Relaxed surfaces of CuAlCdTe3 (C2221)

Miller indices refer to the conventional cell with roughly a = 18.6 Å, b = 6.2 Å, c = 6.2 Å. A slab's termination, or an adsorbate's site, needn't be the most stable one. Unless it was free, the lattice is the bulk crystal's, which may come from another functional.

A (310) slab (6 Al, 6 Cd, 6 Cu and 18 Te atoms), relaxed in r2SCAN+rVV10:
36
Lattice="6.1421 0 0 0 13.1274 0 0 0 25.6913" pbc="T T F"
Te 1.685 0.972 7.065
Te 1.527 9.803 7.126
Te 1.31 5.691 7.276
Al 2.707 11.875 7.934
Cd 2.699 3.43 7.969
Cu 2.607 7.727 8.072
Cd 0.074 1.137 9.393
Cu 0.247 9.745 9.355
Te 4.777 11.85 9.479
Al 0.091 5.632 9.56
Te 4.672 7.767 9.551
Te 4.721 3.464 9.825
Te 1.634 9.787 11.547
Al 3.17 7.654 11.728
Te 1.604 1.313 11.797
Te 1.604 5.507 11.758
Cd 3.19 12.122 11.817
Cu 3.121 3.407 11.867
Cu 0.05 5.481 13.824
Te 4.675 3.381 13.934
Te 4.675 7.574 13.894
Cd 0.119 9.893 13.874
Al 0.099 1.234 13.963
Te 4.705 12.228 14.145
Te 1.65 5.424 15.866
Te 1.601 1.12 16.14
Al 3.162 3.255 16.131
Te 1.706 10.165 16.213
Cd 3.145 7.751 16.298
Cu 3.318 12.27 16.337
Cu 5.678 1.16 17.619
Cd 5.77 5.458 17.723
Al 5.778 10.14 17.757
Te 4.381 3.196 18.415
Te 4.756 7.916 18.626
Te 4.599 12.212 18.565

A (310) slab (6 Al, 6 Cd, 6 Cu and 18 Te atoms), relaxed in r2SCAN+rVV10:
36
Lattice="6.1421 0 0 0 13.1274 0 0 0 25.5492" pbc="T T F"
Te 4.667 11.895 6.839
Te 4.488 3.462 7.16
Te 4.572 7.647 7.312
Cd 5.778 1.07 7.781
Cu 5.724 9.86 7.854
Al 5.708 5.467 8.124
Te 1.621 9.844 9.339
Cd 3.338 12.102 9.253
Cu 3.282 3.381 9.447
Al 3.085 7.696 9.477
Te 1.689 1.309 9.626
Te 1.671 5.434 9.628
Te 4.71 3.356 11.612
Cu 0.057 5.458 11.644
Te 4.668 7.555 11.583
Cd 0.038 9.93 11.644
Al 0.133 1.205 11.754
Te 4.64 12.262 11.787
Al 3.204 3.341 13.795
Te 1.569 5.411 13.762
Te 1.639 1.19 13.937
Cd 3.109 7.743 13.905
Cu 3.128 12.215 13.905
Te 1.597 10.118 13.966
Te 4.76 3.237 15.923
Te 4.742 12.239 15.921
Cu 0.211 1.165 16.102
Al 0.014 9.977 16.072
Te 4.692 7.83 16.21
Cd 0.267 5.571 16.296
Al 2.637 12.206 17.425
Cu 2.653 7.813 17.695
Cd 2.707 3.476 17.768
Te 1.501 10.026 18.237
Te 1.417 1.084 18.389
Te 1.596 5.778 18.71

A (011) slab (10 Al, 10 Cd, 10 Cu and 30 Te atoms), relaxed in r2SCAN+rVV10:
60
Lattice="8.7019 0 0 0 18.6369 0 0 0 23.158" pbc="T T F"
Te 4.345 2.746 6.851
Te 8.535 9.336 6.863
Te 8.676 15.754 6.914
Te 4.316 15.803 6.997
Te 4.238 9.292 7.235
Te 0.003 2.865 7.26
Cd 6.348 4.248 7.845
Cd 2.344 4.267 7.822
Cu 6.474 10.399 7.842
Cu 2.103 16.803 7.812
Al 6.531 16.835 7.813
Al 1.906 10.253 7.98
Cu 4.316 1.717 9.209
Cu 0.141 8.272 9.168
Cd 4.277 14.13 9.25
Cd 8.663 14.18 9.243
Te 6.685 6.57 9.317
Te 2.228 0.11 9.42
Te 2.153 6.544 9.39
Al 4.418 7.906 9.435
Te 6.484 12.375 9.392
Te 6.432 0.142 9.522
Al 0.003 1.534 9.486
Te 2.088 12.353 9.473
Te 4.361 3.026 11.462
Te 8.694 9.409 11.514
Cd 2.152 4.766 11.579
Cd 6.503 4.882 11.579
Te 4.312 9.409 11.644
Cu 2.152 10.862 11.579
Al 6.503 10.947 11.579
Te 4.339 15.773 11.57
Te 8.667 15.773 11.588
Al 2.152 17.249 11.579
Cu 6.503 17.215 11.579
Te 8.645 3.026 11.696
Te 6.574 0.142 13.636
Te 2.076 0.11 13.738
Al 4.301 1.534 13.672
Al 8.588 7.906 13.723
Te 2.216 12.353 13.685
Te 2.152 6.544 13.768
Te 6.321 6.57 13.841
Te 6.522 12.375 13.766
Cu 8.69 1.717 13.95
Cd 0.027 14.13 13.908
Cd 4.342 14.18 13.915
Cu 4.163 8.272 13.99
Al 2.398 10.253 15.178
Cd 6.658 4.248 15.314
Cd 1.96 4.267 15.336
Cu 6.532 10.399 15.316
Cu 2.201 16.803 15.346
Al 6.475 16.835 15.345
Te 4.302 2.865 15.898
Te 0.066 9.292 15.923
Te 4.33 15.754 16.244
Te 8.69 15.803 16.161
Te 8.661 2.746 16.307
Te 4.471 9.336 16.295

A (510) slab (8 Al, 8 Cd, 8 Cu and 24 Te atoms), relaxed in r2SCAN+rVV10:
48
Lattice="6.1421 0 0 0 18.0088 0 0 0 28.6507" pbc="T T F"
Te 0.99 4.852 7.683
Te 1.562 8.727 8.537
Cd 3.103 3.571 8.661
Cu 2.568 6.415 8.966
Te 1.702 12.956 9.432
Te 4.855 1.751 9.48
Al 2.72 10.597 9.764
Al 6.113 3.994 9.961
Te 4.625 6.17 10.443
Cu 0.214 8.161 10.65
Te 1.426 17.506 10.801
Cd 2.749 15.115 10.889
Te 4.789 10.196 11.254
Cu 3.151 1.35 11.423
Cd 0.092 12.572 11.74
Te 1.623 3.434 11.983
Al 3.116 5.551 12.525
Te 4.77 14.744 12.707
Te 1.578 7.667 12.801
Al 0.16 16.925 12.994
Te 4.642 0.902 13.524
Cd 3.154 9.871 13.548
Cu 0.064 2.901 13.994
Te 1.626 12.155 14.103
Te 4.697 4.947 14.548
Cu 3.135 14.201 14.657
Cd 0.083 7.232 15.103
Te 1.571 16.201 15.127
Al 3.231 0.178 15.657
Te 4.649 9.436 15.85
Te 1.698 2.358 15.944
Al 0.045 11.551 16.126
Te 4.694 13.668 16.667
Cd 3.163 4.531 16.91
Cu 0.08 15.753 17.227
Te 1.718 6.906 17.397
Cd 5.821 1.987 17.762
Te 4.497 17.605 17.85
Cu 3.285 8.941 18.001
Te 1.554 10.933 18.208
Al 3.042 13.109 18.689
Al 5.791 6.506 18.887
Te 4.773 4.147 19.219
Te 1.784 15.351 19.17
Cu 5.639 10.688 19.685
Cd 0.032 13.531 19.99
Te 4.633 8.375 20.114
Te 4.061 12.251 20.968

A (110) slab (4 Al, 4 Cd, 4 Cu and 12 Te atoms), relaxed in r2SCAN+rVV10:
24
Lattice="6.1421 0 0 0 9.8149 0 0 0 25.1828" pbc="T T F"
Te 1.103 6.592 6.943
Te 4.421 9.232 8.116
Cu 0.037 1.048 8.478
Cd 2.805 5.252 8.48
Te 1.925 2.466 9.033
Al 0.035 7.494 9.084
Al 3.147 0.409 10.183
Te 4.741 5.623 10.35
Cd 0.107 3.307 11.025
Te 1.53 8.358 11.139
Te 4.675 1.282 12.138
Cu 3.103 6.548 12.118
Te 1.604 4.661 13.045
Cu 0.032 9.211 13.065
Te 4.601 7.401 14.043
Cd 3.178 2.636 14.158
Te 1.67 0.321 14.833
Al 0.076 5.534 14.999
Al 3.106 8.265 16.099
Te 4.997 3.478 16.15
Cd 5.876 0.692 16.702
Cu 3.108 4.896 16.705
Te 1.35 6.526 17.067
Te 4.174 9.166 18.24

A (100) slab (4 Al, 4 Cd, 4 Cu and 12 Te atoms), relaxed in r2SCAN+rVV10:
24
Lattice="6.1421 0 0 0 6.1642 0 0 0 32.9205" pbc="T T F"
Cd 3.071 0 8.768
Te 1.188 1.806 8.81
Te 4.954 4.358 8.81
Cu 3.071 3.082 10.203
Al 0 0 10.356
Te 4.553 1.58 11.795
Te 1.589 4.584 11.795
Cu 0 3.082 13.197
Al 3.071 0 13.303
Te 1.504 1.589 14.693
Te 4.638 4.575 14.693
Cd 0 0 16.443
Cd 3.071 3.082 16.477
Te 4.575 1.493 18.228
Te 1.567 4.671 18.228
Al 0 3.082 19.617
Cu 3.071 0 19.724
Te 1.482 1.502 21.126
Te 4.66 4.662 21.126
Al 3.071 3.082 22.564
Cu 0 0 22.717
Te 4.259 1.276 24.111
Te 1.883 4.888 24.111
Cd 0 3.082 24.153

A (301) slab (10 Al, 10 Cd, 10 Cu and 30 Te atoms), relaxed in r2SCAN+rVV10:
60
Lattice="6.1642 0 0 0 26.2081 0 0 0 23.4216" pbc="T T F"
Te 4.782 1.096 6.741
Te 4.733 14.37 7.137
Te 4.455 22.64 7.147
Te 4.596 5.427 7.171
Te 4.378 9.618 7.266
Te 4.605 18.528 7.322
Cu 5.695 3.224 7.732
Cd 5.849 25.023 7.733
Cd 5.776 11.849 7.939
Cu 5.666 7.553 7.979
Al 5.872 16.425 8.134
Al 5.661 20.717 8.241
Cd 3.349 1.097 9.092
Te 1.639 3.305 9.167
Al 3.192 5.461 9.292
Te 1.527 7.543 9.492
Cd 3.194 14.062 9.544
Cu 3.39 22.73 9.5
Te 1.814 24.854 9.521
Al 3.149 9.612 9.554
Te 1.744 16.51 9.649
Cu 3.279 18.644 9.574
Te 1.678 20.707 9.652
Te 1.614 11.784 9.792
Cd 0.076 3.125 11.427
Te 4.698 5.459 11.526
Cu 0.022 7.576 11.58
Al 0.197 24.951 11.566
Te 4.681 0.767 11.663
Te 4.726 9.716 11.711
Te 4.749 22.82 11.711
Cu 0.022 11.857 11.842
Te 4.681 18.666 11.758
Te 4.698 13.973 11.895
Al 0.197 20.69 11.855
Cd 0.076 16.307 11.995
Te 1.614 7.648 13.63
Cu 3.279 0.789 13.847
Te 1.744 2.923 13.773
Te 1.678 24.934 13.77
Cd 3.194 5.371 13.877
Al 3.149 9.82 13.868
Te 1.527 11.89 13.93
Te 1.814 20.786 13.9
Cu 3.39 22.911 13.922
Al 3.192 13.972 14.13
Te 1.639 16.127 14.254
Cd 3.349 18.336 14.33
Al 5.661 24.924 15.18
Al 5.872 3.007 15.288
Cu 5.666 11.88 15.442
Cd 5.776 7.583 15.483
Cu 5.695 16.208 15.69
Cd 5.849 20.618 15.688
Te 4.605 0.905 16.099
Te 4.378 9.815 16.155
Te 4.733 5.063 16.285
Te 4.596 14.005 16.251
Te 4.455 23.001 16.275
Te 4.782 18.337 16.681

A (010) slab (8 Al, 8 Cd, 8 Cu and 24 Te atoms), relaxed in r2SCAN+rVV10:
48
Lattice="6.1421 0 0 0 18.6369 0 0 0 26.7084" pbc="T T F"
Cd 0.049 13.849 8.437
Te 2.016 3.163 8.549
Te 1.737 9.495 8.583
Te 4.442 11.915 8.588
Cu 0.209 1.557 8.663
Te 4.475 6.391 8.704
Te 1.689 15.919 8.653
Te 4.561 18.538 8.752
Al 0.199 7.845 9.627
Cd 5.978 4.352 9.908
Cu 6.02 10.401 10.142
Cu 2.779 7.771 10.226
Cd 3.152 13.859 10.165
Al 3.053 1.486 10.276
Al 0.035 17.16 10.331
Te 1.366 12.156 11.66
Te 1.283 6.306 11.777
Te 4.444 9.203 11.805
Te 4.615 15.636 11.842
Te 1.552 0.018 11.904
Te 4.67 2.842 11.872
Cd 3.192 4.69 13.316
Al 2.928 10.845 13.279
Cu 3.131 17.173 13.286
Cu 0.06 1.464 13.422
Al 5.999 7.792 13.429
Cd 0.121 13.947 13.393
Te 1.599 15.795 14.836
Te 4.623 18.619 14.804
Te 1.544 3.001 14.866
Te 1.372 9.434 14.904
Te 4.354 12.331 14.931
Te 4.437 6.481 15.048
Al 3.107 1.477 16.378
Al 6.124 17.151 16.432
Cd 0.081 4.778 16.544
Cu 5.85 10.866 16.483
Cu 2.949 8.236 16.566
Cd 2.907 14.285 16.8
Al 3.27 10.792 17.081
Te 1.49 0.099 17.956
Te 1.403 12.246 18.004
Cu 3.28 17.08 18.046
Te 4.76 2.718 18.055
Te 1.37 6.722 18.12
Te 4.808 9.142 18.125
Te 5.087 15.474 18.16
Cd 3.12 4.788 18.272

A (001) slab (8 Al, 8 Cd, 8 Cu and 24 Te atoms), relaxed in r2SCAN+rVV10:
48
Lattice="6.1642 0 0 0 18.6369 0 0 0 26.6642" pbc="T T F"
Cd 0.036 14.093 8.385
Te 4.397 15.986 8.436
Te 4.254 3.003 8.47
Te 1.806 6.215 8.576
Te 1.678 18.459 8.576
Te 1.696 12.043 8.75
Cu 5.788 1.122 8.859
Te 4.655 9.31 8.88
Cd 0.086 4.339 9.837
Al 0.24 7.693 9.908
Cu 6.003 17.355 9.996
Al 3 1.416 10.118
Cd 3.114 14.203 10.165
Cu 2.859 7.843 10.294
Al 6.086 10.923 10.364
Te 4.63 0.039 11.746
Te 4.777 6.445 11.732
Te 1.336 15.823 11.717
Te 1.448 2.834 11.766
Te 1.558 9.394 11.897
Te 4.557 12.421 11.868
Cd 2.912 4.637 13.241
Al 3.052 17.168 13.179
Cu 6.012 1.535 13.273
Cu 3.234 10.854 13.391
Cd 0.17 13.955 13.423
Al 0.03 7.85 13.485
Te 1.525 0.076 14.767
Te 4.689 3.102 14.796
Te 1.746 6.504 14.947
Te 4.616 9.357 14.918
Te 1.634 12.152 14.898
Te 4.469 15.764 14.932
Al 3.16 1.604 16.3
Cu 0.223 17.161 16.37
Cd 6.132 4.885 16.499
Al 0.082 10.734 16.546
Cu 3.243 8.037 16.669
Cd 2.996 13.657 16.827
Al 2.842 17.012 16.756
Cu 3.458 10.44 17.805
Te 4.592 18.629 17.784
Te 1.387 2.725 17.914
Te 1.404 9.141 18.088
Te 1.277 15.534 18.089
Te 4.849 6.668 18.228
Te 4.992 12.322 18.194
Cd 3.046 4.775 18.28

A (201) slab (4 Al, 4 Cd, 4 Cu and 12 Te atoms), relaxed in r2SCAN+rVV10 with the first 10 atoms held:
24
Lattice="6.1642 0 0 -3.0821 11.1606 0 0 0 24.1592" pbc="T T F"
Te 1.496 2.535 10.246
Al 3.082 4.608 10.719
Te 1.491 6.642 11.221
Cd 3.082 8.92 11.554
Te 4.673 0.122 11.841
Cu 0 2.181 12.318
Te 4.668 4.225 12.81
Cu 0 6.269 13.302
Te -1.491 8.328 13.779
Cd 0 10.691 14.066
Te 4.217 0.979 7.374
Te 4.318 4.815 8.425
Cu 3.034 11.101 8.425
Cu -0.505 2.605 8.701
Cd -0.439 6.938 9.283
Te -1.436 9.573 9.331
Al 3.184 0.54 9.697
Te 1.543 1.843 14.34
Al 3.107 3.917 14.981
Al 2.589 8.065 15.25
Te 1.342 5.858 15.485
Cd 5.658 1.457 16.14
Te 1.473 10.031 16.441
Te 4.342 3.572 17.17

A (201) slab (8 Al, 8 Cd, 8 Cu and 24 Te atoms), relaxed in r2SCAN+rVV10 with the first 18 atoms held:
48
Lattice="11.5784 0 0 3.2818 11.8836 0 0 0 24.6366" pbc="T T F"
Te 7.647 2.736 10.73
Te 9.288 8.678 10.73
Cd 9.419 0.596 11.063
Cd 11.06 6.538 11.063
Te 0.515 1.405 11.349
Te 2.156 7.346 11.349
Cu 3.743 5.361 11.827
Cu 5.384 11.303 11.827
Te 4.471 0.317 12.318
Te 6.112 6.259 12.318
Cu 7.684 4.273 12.81
Cu 9.325 10.215 12.81
Te 10.066 5.162 13.287
Te 11.706 11.104 13.287
Cd 11.946 3.096 13.574
Cd 13.587 9.038 13.574
Te 2.987 4.023 13.907
Te 4.628 9.965 13.907
Te 2.743 7.247 7.061
Te 5.32 0.537 7.892
Te 6.921 6.44 7.921
Cu 4.483 5.904 8.207
Te 11.343 4.999 8.621
Te 12.998 10.96 8.677
Cu 6.748 11.079 8.672
Cd 8.618 4.548 8.922
Cd 10.315 10.48 8.894
Al 2.722 8.687 9.086
Te 3.782 3.912 9.679
Al 1.265 3.349 9.855
Te 5.167 9.686 9.865
Al 5.239 1.746 10.213
Al 6.864 7.696 10.182
Al 6.191 7.889 14.416
Al 4.562 1.929 14.461
Te 7.032 2.782 14.777
Al 10.443 7.222 14.781
Te 8.559 8.985 14.961
Al 8.613 0.654 15.542
Cd 1.411 0.156 15.746
Cd 3.048 6.085 15.704
Te 10.903 1.929 15.928
Cu 6.375 4.786 15.972
Te 12.552 7.882 16.054
Cu 8.99 11.054 16.428
Te 3.875 0.863 16.708
Te 5.482 6.9 16.742
Te 11.167 11.315 17.582

A (310) slab (10 Al, 10 Cd, 10 Cu and 30 Te atoms), relaxed in r2SCAN+rVV10 with the first 24 atoms held:
60
Lattice="6.1421 0 0 0 13.1274 0 0 0 34.4426" pbc="T T F"
Te 4.61 7.547 13.825
Te 4.607 3.39 13.908
Cu 0 5.463 13.857
Cd 0 9.888 13.906
Al 0 1.229 13.998
Te 4.603 12.226 14.126
Te 1.532 5.447 15.941
Al 3.071 3.317 16.069
Te 1.536 1.156 16.159
Cd 3.071 7.785 16.161
Te 1.539 10.126 16.242
Cu 3.071 12.21 16.21
Cu 0 1.122 18.233
Te 4.61 3.205 18.2
Cd 0 5.546 18.281
Te 4.607 12.176 18.283
Al 0 10.015 18.374
Te 4.603 7.885 18.501
Te 1.532 1.105 20.317
Al 3.071 12.102 20.445
Cd 3.071 3.444 20.537
Te 1.536 9.941 20.535
Te 1.539 5.784 20.618
Cu 3.071 7.868 20.585
Te 1.59 0.964 7.075
Te 1.434 9.801 7.128
Te 1.215 5.684 7.278
Al 2.62 11.869 7.936
Cd 2.611 3.424 7.958
Cu 2.518 7.72 8.055
Cd 6.133 1.131 9.411
Cu 0.171 9.743 9.368
Te 4.587 7.767 9.524
Te 4.691 11.844 9.478
Al 0 5.627 9.566
Te 4.631 3.457 9.817
Te 1.536 9.788 11.572
Al 3.078 7.656 11.691
Te 1.505 1.317 11.825
Te 1.522 5.504 11.761
Cd 3.087 12.127 11.796
Cu 3.034 3.402 11.856
Cd 0.016 1.204 22.647
Cu 6.105 9.93 22.587
Te 4.576 12.014 22.618
Te 4.593 7.827 22.681
Al 0.007 5.675 22.751
Te 4.608 3.543 22.871
Te 1.56 9.875 24.626
Te 1.516 5.564 24.918
Al 3.071 7.704 24.877
Te 1.62 1.488 24.964
Cd 3.062 12.2 25.032
Cu 3.242 3.588 25.075
Cu 5.589 5.611 26.387
Al 5.691 1.463 26.507
Cd 5.682 9.907 26.485
Te 4.286 7.648 27.165
Te 4.505 3.53 27.314
Te 4.661 12.368 27.368

A (011) slab (16 Al, 16 Cd, 16 Cu and 48 Te atoms), relaxed in r2SCAN+rVV10 with the first 30 atoms held:
96
Lattice="8.7019 0 0 0 18.6369 0 0 0 29.6844" pbc="T T F"
Te 8.646 2.892 11.617
Te 4.296 9.318 11.611
Te 8.64 15.745 11.612
Te 6.527 0 13.723
Te 2.182 6.426 13.722
Te 2.177 12.211 13.716
Te 2.112 0 13.786
Cu 8.671 1.436 13.754
Al 4.32 1.47 13.754
Te 6.457 6.426 13.787
Al 8.671 7.848 13.754
Cu 4.32 7.882 13.754
Te 6.462 12.211 13.793
Cd 8.671 13.929 13.754
Cd 4.32 14.026 13.754
Te 8.696 2.892 15.892
Cd 6.487 4.611 15.93
Cd 2.136 4.707 15.93
Te 4.344 9.318 15.898
Al 2.136 10.789 15.93
Cu 6.487 10.755 15.93
Te -0.001 15.745 15.897
Cu 2.136 17.201 15.93
Al 6.487 17.167 15.93
Te 4.279 2.892 15.968
Te 8.631 9.318 15.962
Te 4.274 15.745 15.963
Te 2.161 0 18.074
Te 6.518 6.426 18.073
Te 6.512 12.211 18.067
Te 4.337 2.647 6.902
Te 8.535 9.28 6.903
Te 4.316 15.73 6.946
Te 8.676 15.687 6.919
Te 0.004 2.762 7.196
Te 4.237 9.243 7.233
Cd 2.323 4.186 7.816
Cd 6.366 4.156 7.831
Cu 2.117 16.723 7.807
Al 6.518 16.759 7.802
Cu 6.47 10.342 7.877
Al 1.91 10.191 8.018
Cu 0.147 8.172 9.185
Cd 4.272 14.043 9.184
Cu 4.315 1.625 9.26
Te 6.684 6.478 9.305
Cd 8.665 14.144 9.268
Te 2.234 0.012 9.44
Al 0.004 1.425 9.42
Te 2.154 6.446 9.402
Al 4.417 7.82 9.412
Te 6.495 12.32 9.429
Te 6.429 0.051 9.532
Te 2.08 12.299 9.512
Te 4.366 2.926 11.528
Cd 6.529 4.751 11.546
Te 8.692 9.323 11.53
Te 4.335 15.692 11.508
Cd 2.133 4.631 11.58
Cu 2.144 10.761 11.582
Al 6.483 10.823 11.575
Al 2.158 17.16 11.604
Cu 6.467 17.159 11.61
Cu 4.312 1.443 18.102
Al 8.675 1.505 18.109
Al 4.298 7.841 18.08
Cu 8.691 7.841 18.074
Cd 4.323 13.95 18.104
Cd 8.629 14.069 18.138
Te 6.466 0.005 18.154
Te 2.121 6.373 18.177
Te 2.09 12.244 18.156
Te 4.376 2.98 20.173
Te 4.222 9.33 20.245
Te 0.027 9.37 20.153
Te 8.662 3.001 20.255
Al 6.452 10.744 20.264
Te 4.302 15.765 20.283
Al 2.039 17.138 20.273
Cd 6.493 4.825 20.417
Cu 2.141 10.943 20.425
Te 8.474 15.796 20.38
Cd 2.185 4.724 20.501
Cu 6.309 17.491 20.499
Al 4.546 0.872 21.666
Cu 8.688 1.023 21.808
Cu 4.339 7.404 21.877
Al 8.64 7.44 21.883
Cd 0.09 13.474 21.854
Cd 4.133 13.504 21.869
Te 6.452 12.08 22.488
Te 2.219 18.562 22.452
Te 2.14 6.411 22.738
Te 6.482 6.368 22.766
Te 2.119 11.965 22.782
Te 6.623 18.598 22.782

A (310) slab (10 Al, 10 Cd, 10 Cu and 30 Te atoms), relaxed in r2SCAN+rVV10 with the first 24 atoms held:
60
Lattice="6.1421 0 0 0 13.1274 0 0 0 34.3005" pbc="T T F"
Te 1.532 5.447 13.682
Al 3.071 3.317 13.81
Te 1.536 1.156 13.901
Cd 3.071 7.785 13.902
Te 1.539 10.126 13.984
Cu 3.071 12.21 13.951
Te 4.61 3.205 15.941
Cu 0 1.122 15.974
Cd 0 5.546 16.022
Te 4.607 12.176 16.024
Al 0 10.015 16.115
Te 4.603 7.885 16.242
Te 1.532 1.105 18.058
Al 3.071 12.102 18.186
Cd 3.071 3.444 18.278
Cu 3.071 7.868 18.326
Te 1.536 9.941 18.276
Te 1.539 5.784 18.359
Cu 0 9.907 20.35
Te 4.61 11.991 20.317
Cd 0 1.204 20.398
Te 4.607 7.834 20.4
Al 0 5.673 20.49
Te 4.603 3.543 20.618
Te 4.569 11.894 6.848
Te 4.405 3.46 7.16
Te 4.498 7.661 7.319
Cd 5.706 1.064 7.759
Cu 5.65 9.872 7.865
Al 5.625 5.469 8.114
Cd 3.264 12.121 9.275
Te 1.542 9.862 9.353
Cu 3.217 3.395 9.456
Al 3.006 7.715 9.48
Te 1.609 1.326 9.608
Te 1.6 5.445 9.596
Te 4.62 3.359 11.638
Cu 6.116 5.457 11.594
Te 4.609 7.567 11.575
Al 0.045 1.204 11.724
Cd 6.115 9.946 11.665
Te 4.558 12.263 11.813
Te 1.487 9.854 22.488
Al 3.116 7.786 22.576
Cd 3.044 12.171 22.635
Te 1.538 1.423 22.726
Cu 3.045 3.533 22.706
Te 1.549 5.63 22.662
Te 4.671 3.545 24.705
Te 4.68 7.664 24.693
Al 6.077 1.275 24.821
Cu 0.146 5.595 24.844
Te 4.613 12.255 24.947
Cd 0.193 9.996 25.026
Al 2.554 3.52 26.186
Cu 2.579 12.245 26.436
Cd 2.635 7.925 26.541
Te 1.427 1.328 26.982
Te 1.334 5.53 27.14
Te 1.498 10.223 27.452
